Relaxed structures from a DFT study of these cases:
- cleavage on the (001) plane of HfO2 (P21/c); baddeleyite structure, axes a < b < c, β = 100°
- the (001) surface of HfO2 (P21/c); baddeleyite structure, axes a < b < c, β = 100°, cut between atomic planes 0.21 Å apart, with O outermost on both sides

They can include metastable forms, forms that only their symmetry keeps from distorting, and reference structures, such as a clean host or a free molecule. Many lattices were held, and may come from another functional. Learned potentials proposed many of the starting structures, and made any amorphous part.

The crystal (HfO2), relaxed in r2SCAN with the lattice free:
{"group": "P2_1/c", "cell": {"a": 5.109, "b": 5.18, "c": 5.281, "beta": 99.51}, "sites": [["Hf", "4e", 0.2766, 0.0419, 0.2078], ["O", "4e", 0.0711, 0.164, 0.8422], ["O", "4e", 0.4478, 0.7421, 0.9796]]}

A slab (12 Hf and 24 O atoms), relaxed in r2SCAN with the first 9 atoms held:
36
Lattice="5.1086 0 0 0 5.1801 0 0 0 29.1" pbc="T T F"
O 1.81 1.741 13.102
Hf 0.077 2.807 13.363
Hf 2.977 0.217 13.802
O 1.244 4.331 14.062
O 4.549 1.336 14.778
O 4.05 3.844 14.99
O 2.246 0.849 15.706
Hf 0.514 4.963 15.967
Hf 3.413 2.373 16.406
O 3.191 4.1 7.299
O 0.893 1.581 7.661
Hf 4.423 2.829 8.207
Hf 2.065 0.173 8.46
O 0.542 4.15 8.941
O 3.656 1.272 9.36
O 3.288 3.784 9.86
O 1.356 0.89 10.414
Hf 4.763 4.952 10.763
Hf 2.518 2.363 11.168
O 0.847 3.485 11.502
O 4.108 1.275 12.11
O 3.636 3.942 12.411
O 1.688 3.448 16.67
O 4.986 1.26 17.386
O 4.49 3.938 17.586
O 2.672 1.714 18.301
Hf 0.955 2.816 18.549
Hf 3.844 0.204 19.041
O 2.164 4.271 19.291
O 0.397 1.297 19.956
O 4.871 3.833 20.184
O 3.166 0.858 20.998
Hf 1.44 4.897 21.196
Hf 4.741 2.182 21.612
O 1.376 3.172 22.097
O 0.386 0.695 22.552

A slab (12 Hf and 24 O atoms), relaxed in r2SCAN with the first 10 atoms held:
36
Lattice="5.1086 0 0 0 5.1801 0 0 0 29.8" pbc="T T F"
O 1.81 1.741 13.102
Hf 0.077 2.807 13.363
Hf 2.977 0.217 13.802
O 1.244 4.331 14.062
O 4.549 1.336 14.778
O 4.05 3.844 14.99
O 2.246 0.849 15.706
Hf 0.514 4.963 15.967
Hf 3.413 2.373 16.406
O 1.68 3.439 16.667
O 3.108 4.496 7.215
O 2.107 2.022 7.683
Hf 3.857 3.005 8.159
Hf 2.051 0.289 8.574
O 0.325 4.33 8.772
O 3.731 1.353 9.583
O 3.093 3.891 9.814
O 1.329 0.913 10.482
Hf 4.757 4.981 10.729
Hf 2.537 2.37 11.22
O 0.821 3.471 11.47
O 4.112 1.246 12.183
O 3.615 3.924 12.38
O 4.984 1.256 17.389
O 4.487 3.934 17.585
O 2.669 1.709 18.299
Hf 0.953 2.81 18.548
Hf 3.842 0.199 19.04
O 2.161 4.267 19.287
O 0.397 1.289 19.955
O 4.868 3.827 20.185
O 3.165 0.851 20.997
Hf 1.44 4.891 21.195
Hf 4.742 2.175 21.61
O 1.383 3.158 22.085
O 0.382 0.684 22.553

A slab (12 Hf and 24 O atoms), relaxed in r2SCAN with the first 10 atoms held:
36
Lattice="5.1086 0 0 0 5.1801 0 0 0 27.9" pbc="T T F"
O 2.248 0.851 12.174
Hf 0.515 4.965 12.435
Hf 3.414 2.375 12.874
O 1.682 3.441 13.135
O 4.986 1.255 13.851
O 4.488 3.928 14.063
O 2.684 1.742 14.778
Hf 0.951 2.808 15.039
Hf 3.851 0.218 15.478
O 2.118 4.332 15.739
O 3.641 3.664 6.374
O 1.341 1.004 6.741
Hf 4.868 4.939 7.282
Hf 2.511 2.416 7.535
O 0.986 3.618 8.017
O 4.1 1.315 8.437
O 3.73 3.985 8.934
O 1.799 1.702 9.491
Hf 0.097 2.818 9.838
Hf 2.959 0.227 10.241
O 1.286 4.288 10.575
O 4.546 1.317 11.183
O 4.076 3.829 11.485
O 0.289 1.354 16.428
O 4.928 3.866 16.73
O 3.079 0.895 17.338
Hf 1.407 4.956 17.672
Hf 4.268 2.365 18.075
O 2.566 3.481 18.422
O 0.636 1.198 18.979
O 0.266 3.868 19.476
O 3.38 1.564 19.896
Hf 1.855 2.767 20.378
Hf 4.606 0.244 20.631
O 3.025 4.179 21.172
O 0.725 1.519 21.539

The crystal (HfO2), relaxed in PBEsol with the lattice free:
{"group": "P2_1/c", "cell": {"a": 5.096, "b": 5.178, "c": 5.265, "beta": 99.64}, "sites": [["Hf", "4e", 0.2226, 0.5429, 0.2921], ["O", "4e", 0.0528, 0.2417, 0.5192], ["O", "4e", 0.4283, 0.6618, 0.6598]]}

A slab (24 Hf and 48 O atoms), relaxed in r2SCAN with the first 20 atoms held:
72
Lattice="5.1086 0 0 0 10.3602 0 0 0 27.9" pbc="T T F"
O 2.246 0.849 12.174
O 2.246 6.029 12.174
Hf 0.514 4.963 12.435
Hf 0.514 10.143 12.435
Hf 3.413 2.373 12.874
Hf 3.413 7.553 12.874
O 1.68 3.439 13.134
O 1.68 8.619 13.134
O 4.985 1.254 13.85
O 4.985 6.434 13.85
O 4.487 3.926 14.062
O 4.487 9.106 14.062
O 2.683 1.741 14.778
O 2.683 6.921 14.778
Hf 0.95 2.807 15.039
Hf 0.95 7.987 15.039
Hf 3.849 0.217 15.478
Hf 3.849 5.397 15.478
O 2.117 4.331 15.739
O 2.117 9.511 15.739
O 3.63 3.664 6.372
O 3.63 8.844 6.372
O 1.331 1.003 6.74
O 1.331 6.183 6.74
Hf 4.858 4.937 7.281
Hf 4.858 10.117 7.281
Hf 2.503 2.414 7.535
Hf 2.503 7.594 7.535
O 0.976 3.615 8.014
O 0.976 8.795 8.014
O 4.092 1.312 8.438
O 4.092 6.492 8.438
O 3.721 3.981 8.932
O 3.721 9.162 8.932
O 1.794 1.703 9.491
O 1.794 6.883 9.491
Hf 0.091 2.817 9.838
Hf 0.091 7.997 9.838
Hf 2.955 0.227 10.241
Hf 2.955 5.407 10.241
O 1.28 4.288 10.572
O 1.28 9.468 10.572
O 4.544 1.316 11.184
O 4.544 6.496 11.184
O 4.073 3.829 11.484
O 4.073 9.009 11.484
O 0.29 1.351 16.429
O 0.29 6.531 16.429
O 4.928 3.864 16.729
O 4.928 9.045 16.729
O 3.083 0.892 17.34
O 3.083 6.072 17.34
Hf 1.408 4.953 17.672
Hf 1.408 10.133 17.672
Hf 4.272 2.363 18.075
Hf 4.272 7.543 18.075
O 2.569 3.477 18.422
O 2.569 8.657 18.422
O 0.642 1.199 18.981
O 0.642 6.379 18.981
O 0.271 3.868 19.475
O 0.271 9.048 19.475
O 3.387 1.565 19.898
O 3.387 6.746 19.898
Hf 1.861 2.766 20.378
Hf 1.861 7.946 20.378
Hf 4.613 0.243 20.632
Hf 4.613 5.424 20.632
O 3.032 4.177 21.172
O 3.032 9.358 21.172
O 0.734 1.516 21.541
O 0.734 6.696 21.541

A slab (24 Hf and 48 O atoms), relaxed in r2SCAN with the first 20 atoms held:
72
Lattice="5.1086 0 0 0 10.3602 0 0 0 27.9" pbc="T T F"
O 2.246 0.85 12.174
O 2.246 6.03 12.174
Hf 0.514 4.964 12.435
Hf 0.514 10.144 12.435
Hf 3.413 2.373 12.874
Hf 3.413 7.554 12.874
O 1.68 3.44 13.135
O 1.68 8.62 13.135
O 4.985 1.254 13.851
O 4.985 6.434 13.851
O 4.487 3.927 14.063
O 4.487 9.107 14.063
O 2.683 1.741 14.778
O 2.683 6.921 14.778
Hf 0.95 2.807 15.039
Hf 0.95 7.987 15.039
Hf 3.849 0.217 15.478
Hf 3.849 5.397 15.478
O 2.117 4.331 15.739
O 2.117 9.511 15.739
O 3.399 3.257 6.295
O 3.627 9.036 6.372
O 2.889 6.079 6.504
O 1.221 0.904 6.645
Hf 4.216 4.751 7.203
Hf 4.893 10.1 7.364
Hf 2.248 2.277 7.559
Hf 2.791 7.691 7.615
O 0.742 3.609 7.884
O 0.972 8.582 7.886
O 3.961 1.255 8.511
O 4.267 6.417 8.664
O 3.451 3.911 8.884
O 3.787 9.093 8.977
O 1.631 1.625 9.493
O 1.89 6.88 9.487
Hf 0.023 2.852 9.789
Hf 0.171 7.902 9.854
Hf 2.972 0.216 10.261
Hf 2.974 5.413 10.28
O 1.238 4.301 10.542
O 1.3 9.457 10.552
O 4.526 1.347 11.196
O 4.564 6.508 11.27
O 4.047 3.842 11.455
O 4.075 9.025 11.495
O 0.288 1.336 16.418
O 0.316 6.518 16.459
O 4.907 3.853 16.643
O 4.946 9.014 16.717
O 3.063 0.903 17.361
O 3.125 6.06 17.371
Hf 1.389 4.948 17.633
Hf 1.391 10.145 17.652
Hf 4.192 2.459 18.059
Hf 4.34 7.509 18.125
O 2.473 3.481 18.426
O 2.732 8.736 18.42
O 0.576 1.268 18.936
O 0.912 6.45 19.029
O 0.096 3.944 19.249
O 0.402 9.105 19.402
O 3.391 1.779 20.027
O 3.621 6.752 20.029
Hf 1.572 2.67 20.298
Hf 2.115 8.084 20.354
Hf 4.579 0.261 20.549
Hf 0.147 5.61 20.71
O 3.142 9.457 21.268
O 1.474 4.281 21.409
O 0.735 1.325 21.541
O 0.964 7.104 21.618

A slab (24 Hf and 48 O atoms), relaxed in r2SCAN with the first 18 atoms held:
72
Lattice="5.1086 0 0 0 10.3602 0 0 0 29.1" pbc="T T F"
O 1.81 1.741 13.102
O 1.81 6.921 13.102
Hf 0.077 2.807 13.363
Hf 0.077 7.987 13.363
Hf 2.977 0.217 13.802
Hf 2.977 5.397 13.802
O 1.244 4.331 14.062
O 1.244 9.511 14.062
O 4.549 1.336 14.778
O 4.549 6.516 14.778
O 4.05 3.844 14.99
O 4.05 9.024 14.99
O 2.246 0.849 15.706
O 2.246 6.029 15.706
Hf 0.514 4.963 15.967
Hf 0.514 10.143 15.967
Hf 3.413 2.373 16.406
Hf 3.413 7.553 16.406
O 2.964 9.695 7.22
O 3.195 3.922 7.297
O 2.446 6.876 7.433
O 0.788 1.69 7.572
Hf 3.781 8.199 8.128
Hf 4.457 2.852 8.288
Hf 1.813 0.315 8.485
Hf 2.354 5.262 8.541
O 0.537 4.368 8.814
O 0.306 9.344 8.811
O 3.526 1.335 9.436
O 3.834 6.532 9.588
O 3.016 9.039 9.809
O 3.351 3.857 9.903
O 1.197 0.965 10.421
O 1.456 6.069 10.417
Hf 4.696 10.1 10.714
Hf 4.844 5.048 10.781
Hf 2.536 2.374 11.187
Hf 2.538 7.538 11.207
O 0.864 3.492 11.48
O 0.802 8.65 11.47
O 4.091 1.245 12.123
O 4.128 6.444 12.196
O 3.639 3.927 12.423
O 3.611 9.109 12.381
O 1.697 3.474 16.706
O 1.702 8.645 16.692
O 4.961 1.26 17.341
O 4.99 6.435 17.385
O 4.509 3.935 17.65
O 4.477 9.098 17.573
O 2.62 1.677 18.285
O 2.687 6.883 18.298
Hf 0.958 2.809 18.591
Hf 0.955 8.004 18.568
Hf 3.752 0.13 18.99
Hf 3.904 5.44 19.058
O 2.308 4.202 19.371
O 2.044 9.459 19.373
O 0.136 1.32 19.866
O 0.475 6.499 19.961
O 4.768 9.007 20.182
O 5.079 3.846 20.339
O 2.948 0.82 20.957
O 3.184 6.201 20.962
Hf 1.134 10.28 21.233
Hf 1.682 4.865 21.296
Hf 4.14 2.333 21.484
Hf 4.819 7.341 21.642
O 2.711 3.498 22.217
O 1.036 8.67 22.344
O 0.295 1.267 22.474
O 0.527 5.849 22.554
